Relaxed structures from a DFT study of these cases:
- an O vacancy with added N near the interface of orthorhombic Hf0.5Zr0.5O2(100) on amorphous SiO2
- an O vacancy near the interface of orthorhombic Hf0.5Zr0.5O2(100) on amorphous SiO2

They can include metastable forms and reference structures, such as a clean host or a free molecule. Learned potentials proposed many of the starting structures, and made any amorphous part.

A periodic cell (Hf25NO173Si37Zr25, charge -1), relaxed in HSE06:
261
Lattice="11.3069 0 0 0.0483 11.343 0 0 0 25.8547" pbc="T T T"
O 9.7 7.985 0.025
O 11.209 10.251 0.059
O 6.751 1.067 0.18
O 2.892 6.002 0.162
O 4.966 7.647 0.242
O 9.321 1.892 0.281
O 0.362 6.79 0.317
O 7.28 8.853 0.256
O 4.912 4.147 0.407
O 2.457 10.926 0.38
Zr 2.411 1.839 0.972
Zr 9.12 4.131 0.965
Hf 1.104 4.984 0.977
Hf 3.568 9.305 1.076
Zr 11.301 8.594 1.22
Zr 4.654 5.844 1.318
Zr 6.842 10.693 1.294
Hf 10.463 0.61 1.45
Hf 5.915 2.791 1.371
Hf 8.233 7.403 1.411
O 4.243 1.628 1.784
O 10.915 3.716 1.848
O 8.796 10.761 1.75
O 6.598 6.213 1.876
O 1.869 8.464 1.887
O 7.689 3.335 2.434
O 2.016 3.414 2.445
O 5.315 10.096 2.402
O 0.934 1.1 2.463
O 8.893 5.62 2.589
O 9.906 7.938 2.569
O 6.472 1.032 2.749
O 3.195 5.593 2.66
O 4.158 7.921 2.663
O 11.03 10.24 2.695
O 0.705 6.162 2.931
O 7.488 8.715 2.947
O 5.292 4.066 2.997
O 3.015 10.755 3.025
O 9.794 1.642 3.104
Zr 4.592 0.52 3.625
Zr 0.257 2.861 3.632
Zr 2.429 7.339 3.633
Zr 7.064 5.13 3.666
Zr 9.272 9.705 3.739
Hf 7.95 1.824 4.033
Hf 3.432 4.092 4.034
Hf 10.31 6.311 4.032
Hf 5.656 8.604 3.969
Hf 1.258 10.894 3.994
O 3.516 2.008 4.46
O 10.351 4.257 4.521
O 5.842 6.55 4.471
O 1.26 8.809 4.497
O 8.111 11.118 4.523
O 0.517 1.299 5.029
O 5.072 10.358 5.017
O 7.303 3.574 5.059
O 2.762 5.832 5.125
O 9.579 8.107 5.054
O 1.69 3.567 5.235
O 8.484 5.835 5.218
O 6.207 1.307 5.344
O 3.958 8.094 5.256
O 10.729 10.392 5.273
O 6.98 8.839 5.649
O 9.183 2.044 5.748
O 4.694 4.279 5.713
O 0.2 6.548 5.715
O 2.486 11.111 5.707
Zr 2.308 1.819 6.297
Zr 9.11 4.094 6.314
Zr 4.574 6.364 6.299
Zr 0.084 8.647 6.283
Zr 6.862 10.902 6.297
Hf 10.37 0.652 6.627
Hf 8.12 7.443 6.598
Hf 3.651 9.697 6.615
Hf 5.858 2.893 6.679
Hf 1.37 5.155 6.68
O 6.423 6.257 7.109
O 1.934 8.571 7.116
O 4.135 1.757 7.177
O 10.952 4.007 7.164
O 8.684 10.863 7.168
O 0.835 1.158 7.597
O 9.902 7.971 7.625
O 5.404 10.259 7.626
O 7.628 3.45 7.716
O 3.149 5.692 7.702
O 8.759 5.71 7.83
O 4.281 8.002 7.85
O 11.041 10.245 7.822
O 1.998 3.42 7.94
O 6.524 1.184 7.985
O 7.529 8.598 8.296
O 9.782 1.776 8.414
O 5.237 3.964 8.426
O 0.763 6.283 8.357
O 3.069 10.835 8.374
Zr 6.929 5.228 8.93
Zr 2.52 7.465 8.899
Zr 9.238 9.764 8.897
Zr 4.747 0.667 8.963
Zr 0.193 2.912 8.968
Hf 10.193 6.433 9.165
Hf 1.22 10.838 9.172
Hf 5.718 8.719 9.28
Hf 7.946 1.941 9.368
Hf 3.414 4.059 9.397
O 1.192 8.784 9.599
O 5.704 6.615 9.684
O 10.269 4.347 9.777
O 3.53 1.985 10.003
O 8.302 11.297 9.96
O 0.655 1.25 10.106
O 9.577 8.178 10.196
O 5.229 10.502 10.188
O 2.755 5.87 10.276
O 7.317 3.72 10.416
O 8.401 5.987 10.389
O 10.721 10.403 10.364
O 3.954 8.242 10.499
O 6.2 1.48 10.639
O 1.613 3.617 10.638
O 7.025 8.968 10.931
O 11.172 6.514 11.018
O 9.182 2.227 11.15
O 4.674 4.329 11.066
O 2.237 10.838 11.151
Zr 0.174 8.611 11.447
Zr 2.174 1.573 11.532
Zr 9.077 4.303 11.481
Zr 4.433 6.45 11.476
Hf 9.999 0.413 11.686
Zr 6.72 10.971 11.683
Hf 8.245 7.58 11.817
Hf 1.267 5.457 11.92
Hf 5.913 3.063 12.127
O 6.38 6.415 12.15
N 1.851 7.96 12.2
Hf 3.24 9.394 12.341
O 10.894 4.064 12.512
O 0.269 1.535 12.601
O 8.451 11.127 12.578
O 3.118 5.726 12.943
O 9.888 8.205 12.877
O 3.453 1.049 12.982
O 8.781 5.832 12.981
O 5.121 10.406 13.035
O 10.984 10.352 12.972
O 6.073 1.267 13.136
O 7.464 3.832 13.237
O 4.627 7.768 13.207
O 1.917 3.292 13.29
Si 0.3 2.932 13.397
O 7.301 8.322 13.518
O 4.568 3.417 13.613
Si 6.124 7.274 13.564
Si 4.768 0.502 13.758
O 0.865 5.825 13.871
Si 10.34 9.286 14.015
Si 7.822 5.183 14.134
O 2.652 9.841 14.204
Si 3.185 3.519 14.397
Si 2.351 6.109 14.395
O 6.508 6.061 14.613
O 11.046 2.709 14.852
O 0.278 8.698 14.853
O 9.2 9.608 15.126
Si 1.846 8.905 15.217
O 2.935 4.865 15.26
O 2.548 7.437 15.276
O 4.748 0.638 15.396
O 2.873 2.346 15.485
O 8.7 5.01 15.481
O 0.36 0.311 15.986
Si 11.075 1.795 16.176
Si 4.108 1.799 16.357
O 5.085 3.099 16.541
O 9.502 7.371 16.483
O 9.524 1.606 16.59
Si 9.2 8.962 16.62
Si 9.4 5.782 16.728
O 1.747 9.549 16.727
O 10.797 5.035 17.07
Si 0.522 10.513 17.153
O 0.552 2.659 17.296
O 7.507 3.052 17.364
O 7.771 9.164 17.419
O 10.42 9.715 17.398
Si 6.038 3.547 17.76
O 3.679 1.374 17.874
Si 8.728 2.16 17.871
Si 11.092 3.823 18.115
O 6.077 5.126 18.15
O 8.612 5.558 18.107
O 0.76 0.014 18.512
O 8.153 0.911 18.7
O 9.758 3.093 18.713
Si 7.072 8.913 18.884
Si 7.314 5.797 18.994
O 5.554 2.724 19.062
O 5.464 9.069 19.198
Si 4.241 1.83 19.341
O 0.669 4.332 19.341
O 7.285 7.371 19.265
O 1.3 6.889 19.697
O 7.799 9.935 19.905
Si 8.464 0.031 20.009
O 0.602 9.366 20.037
Si 0.322 10.936 19.992
O 4.684 0.519 20.149
O 10.075 11.185 20.197
O 3.291 2.65 20.387
O 7.449 5.068 20.422
Si 1.172 5.428 20.379
O 3.105 8.703 20.442
Si 1.566 8.224 20.574
Si 4.708 8.793 20.628
O 2.638 5.08 20.923
O 1.013 0.413 21.151
O 5.077 4.338 21.237
O 7.964 0.857 21.279
Si 3.563 3.884 21.437
O 5.227 7.45 21.37
Si 4.683 0.163 21.731
Si 6.583 4.608 21.701
O 0.2 5.524 21.674
O 5.073 9.94 21.716
O 1.05 7.952 22.088
O 7.238 3.248 22.25
O 3.264 0.414 22.399
Si 7.237 1.656 22.44
Si 1.691 0.637 22.584
O 5.74 1.067 22.551
O 6.514 5.759 22.84
Si 0.464 6.63 22.839
Si 5.489 7.015 22.911
O 3.344 3.648 23.028
O 1.379 2.113 23.169
O 4.113 6.673 23.664
O 10.416 6.768 23.698
O 1.229 10.907 23.693
O 8.082 1.402 23.798
O 6.194 8.209 23.767
O 1.64 6.237 23.852
Si 2.488 2.84 24.149
Si 2.852 6.947 24.679
O 3.294 1.733 24.98
O 2.699 8.475 25.168
Si 7.937 1.908 25.302
Si 10.207 6.447 25.292
Si 5.896 8.676 25.269
Si 1.146 11.092 25.282
O 1.862 3.58 25.503
O 10.695 4.808 25.55
O 5.225 10.101 25.644
O 7.451 3.409 25.656
O 0.592 1.214 25.796
O 8.656 5.901 25.833

A periodic cell (Hf25O174Si37Zr25), relaxed in r2SCAN:
261
Lattice="11.3069 0 0 0.0483 11.343 0 0 0 25.8547" pbc="T T T"
O 9.696 7.97 0.023
O 11.205 10.242 0.02
O 6.752 1.035 0.131
O 2.886 5.974 0.179
O 4.962 7.619 0.237
O 7.277 8.805 0.25
O 9.322 1.843 0.251
O 0.344 6.746 0.333
O 4.893 4.078 0.399
O 2.456 10.883 0.358
Zr 2.447 1.809 0.939
Zr 9.129 4.09 0.94
Hf 1.107 4.93 0.924
Hf 3.58 9.283 1.071
Zr 11.32 8.586 1.188
Zr 4.67 5.804 1.292
Zr 6.863 10.67 1.259
Hf 10.489 0.585 1.421
Hf 5.941 2.744 1.351
Hf 8.251 7.379 1.415
O 8.827 10.704 1.729
O 4.286 1.553 1.752
O 10.935 3.652 1.813
O 6.614 6.175 1.87
O 1.886 8.411 1.874
O 0.969 1.067 2.447
O 7.722 3.293 2.422
O 2.058 3.398 2.409
O 5.359 10.059 2.404
O 8.924 5.586 2.581
O 9.948 7.9 2.567
O 6.526 0.993 2.723
O 3.258 5.566 2.678
O 4.186 7.903 2.675
O 11.068 10.214 2.684
O 0.736 6.088 2.939
O 5.327 3.99 3
O 7.519 8.648 2.975
O 3.043 10.693 3.009
O 9.821 1.591 3.094
Zr 4.639 0.481 3.612
Zr 0.298 2.834 3.606
Zr 7.095 5.094 3.648
Zr 2.445 7.307 3.62
Zr 9.312 9.666 3.727
Hf 7.995 1.789 4.008
Hf 3.469 4.054 4.015
Hf 10.344 6.275 4.015
Hf 5.683 8.569 3.973
Hf 1.292 10.863 3.978
O 3.515 1.962 4.42
O 10.358 4.219 4.506
O 5.859 6.505 4.493
O 1.27 8.775 4.494
O 8.144 11.074 4.527
O 0.544 1.266 5.028
O 5.1 10.317 5.036
O 7.341 3.531 5.059
O 2.797 5.796 5.122
O 9.603 8.071 5.067
O 1.709 3.547 5.199
O 8.48 5.812 5.216
O 6.23 1.256 5.288
O 3.971 8.068 5.282
O 10.753 10.365 5.294
O 4.727 4.224 5.721
O 0.224 6.514 5.716
O 6.993 8.781 5.68
O 2.506 11.051 5.702
O 9.197 1.989 5.752
Zr 2.329 1.787 6.268
Zr 9.148 4.085 6.311
Zr 4.605 6.339 6.282
Zr 0.101 8.619 6.283
Zr 6.925 10.862 6.289
Hf 10.379 0.613 6.644
Hf 5.936 2.832 6.608
Hf 1.425 5.124 6.644
Hf 8.18 7.402 6.62
Hf 3.688 9.678 6.621
O 4.201 1.643 7.081
O 11.005 3.988 7.147
O 1.964 8.543 7.137
O 6.418 6.227 7.232
O 8.726 10.806 7.216
O 0.864 1.111 7.61
O 9.934 7.963 7.643
O 7.669 3.467 7.743
O 3.198 5.645 7.675
O 5.455 10.242 7.68
O 8.877 5.697 7.797
O 6.626 1.137 7.92
O 2.053 3.39 7.864
O 4.359 7.962 7.915
O 11.044 10.206 7.905
O 7.556 8.581 8.297
O 9.785 1.827 8.376
O 5.315 3.707 8.423
O 0.814 6.272 8.354
O 3.083 10.759 8.359
Zr 4.773 0.683 8.879
Zr 0.231 2.88 8.891
Zr 2.514 7.461 8.886
Zr 6.816 5.167 8.974
Zr 9.239 9.704 8.993
Hf 10.258 6.396 9.158
Hf 1.238 10.78 9.187
Hf 7.948 2.004 9.342
Hf 3.542 4.051 9.287
Hf 5.765 8.777 9.288
O 3.431 1.903 9.763
O 1.341 8.778 9.771
O 10.457 4.368 9.854
O 8.461 0.084 10.046
O 0.494 1.192 10.147
O 6.305 6.896 10.175
O 9.655 8.058 10.195
O 2.71 5.815 10.257
O 8.516 5.874 10.339
O 5.067 10.475 10.3
O 6.186 1.449 10.488
O 1.611 3.544 10.549
O 7.255 3.73 10.539
O 4.058 8.115 10.547
O 10.792 10.256 10.53
O 7.246 9.279 10.771
O 2.335 11.027 11.01
O 9.207 2.268 11.143
O 4.35 3.901 11.212
Zr 4.609 6.168 11.19
O 0.126 6.595 11.231
Zr 2.273 1.687 11.438
Zr 9.113 4.295 11.494
Hf 8.008 7.52 11.538
Hf 10.186 0.535 11.555
Zr 6.762 11.168 11.589
Hf 1.402 5.215 11.726
Zr 0.12 8.613 11.867
Hf 3.559 9.717 11.866
O 2.041 8.614 12.309
Hf 5.883 3.227 12.385
O 0.375 1.647 12.573
O 10.984 4.22 12.63
O 5.892 5.385 12.629
O 9.281 8.638 12.652
O 8.464 11.144 12.766
O 3.523 1.117 12.863
O 8.802 5.95 12.863
O 2.858 6.065 12.873
O 5.352 10.402 12.904
O 6.558 7.771 12.961
O 6.005 1.318 13.142
O 10.776 10.625 13.123
O 1.955 3.48 13.29
Si 0.358 2.993 13.425
O 7.895 3.722 13.365
Si 9.342 9.976 13.559
Si 4.685 0.382 13.771
Si 6.043 6.53 13.82
O 4.566 3.505 13.873
O 0.145 8.348 13.967
O 3.48 10.135 13.96
Si 8.309 5.099 14.18
Si 3.125 3.615 14.518
Si 3.136 6.428 14.463
O 2.145 10.294 14.507
O 4.683 6.838 14.586
O 11.12 2.816 14.874
O 7.062 5.874 14.879
Si 1.349 8.86 14.901
O 2.344 7.613 15.142
O 8.806 9.719 15.051
O 2.81 5.034 15.226
O 4.69 0.722 15.39
O 9.385 5.088 15.379
O 2.744 2.419 15.539
O 0.209 0.426 15.995
Si 11.013 1.929 16.211
Si 4.021 1.84 16.371
O 0.855 9.27 16.408
O 9.44 1.826 16.544
O 9.525 7.561 16.456
Si 8.912 9.069 16.543
O 4.934 3.189 16.571
Si 9.555 5.967 16.753
Si 0.138 10.543 17.059
O 0.474 2.785 17.345
O 7.409 3.199 17.293
O 7.45 9.082 17.284
O 10.899 5.33 17.407
O 9.912 10.054 17.364
Si 8.639 2.336 17.844
Si 5.935 3.633 17.755
O 3.624 1.378 17.883
O 8.438 5.675 17.86
Si 11.07 3.938 18.236
O 5.942 5.207 18.163
O 0.724 11.189 18.43
O 8.087 1.064 18.652
O 9.653 3.274 18.71
Si 6.915 8.923 18.828
Si 7.252 5.859 18.914
O 5.532 2.74 19.038
O 5.325 9.047 19.192
Si 4.227 1.835 19.339
O 7.239 7.416 19.291
O 0.697 4.234 19.493
O 1.278 6.862 19.746
O 7.702 10.015 19.719
Si 8.39 0.092 19.902
Si 0.237 10.882 19.947
O 4.707 0.524 20.128
O 0.434 9.299 20.076
O 10.004 11.241 20.111
O 7.469 5.061 20.306
O 3.281 2.654 20.39
Si 1.188 5.406 20.456
O 2.999 8.785 20.474
Si 1.485 8.222 20.607
Si 4.611 8.803 20.646
O 2.668 5.107 20.99
O 0.979 0.365 21.079
O 7.882 0.831 21.223
O 5.1 4.336 21.185
Si 3.594 3.883 21.438
O 5.108 7.44 21.366
Si 6.617 4.618 21.611
Si 4.681 0.171 21.714
O 0.194 5.497 21.731
O 5.067 9.943 21.713
O 1.032 7.946 22.14
O 7.27 3.261 22.179
O 3.239 0.404 22.337
Si 7.216 1.669 22.393
Si 1.665 0.62 22.513
O 5.706 1.107 22.549
O 6.544 5.778 22.747
Si 0.452 6.616 22.876
Si 5.467 6.987 22.884
O 3.405 3.615 23.028
O 1.383 2.107 23.103
O 1.216 10.902 23.647
O 8.083 1.406 23.742
O 4.126 6.595 23.686
O 10.393 6.767 23.71
O 6.171 8.184 23.745
O 1.628 6.198 23.884
Si 2.502 2.8 24.102
Si 2.857 6.909 24.682
O 3.291 1.674 24.934
O 2.696 8.444 25.16
Si 1.154 11.075 25.24
Si 7.943 1.88 25.255
Si 10.194 6.421 25.291
Si 5.892 8.643 25.253
O 1.88 3.552 25.455
O 10.693 4.769 25.509
O 7.454 3.381 25.633
O 5.225 10.072 25.631
O 0.609 1.199 25.771
O 8.649 5.876 25.829
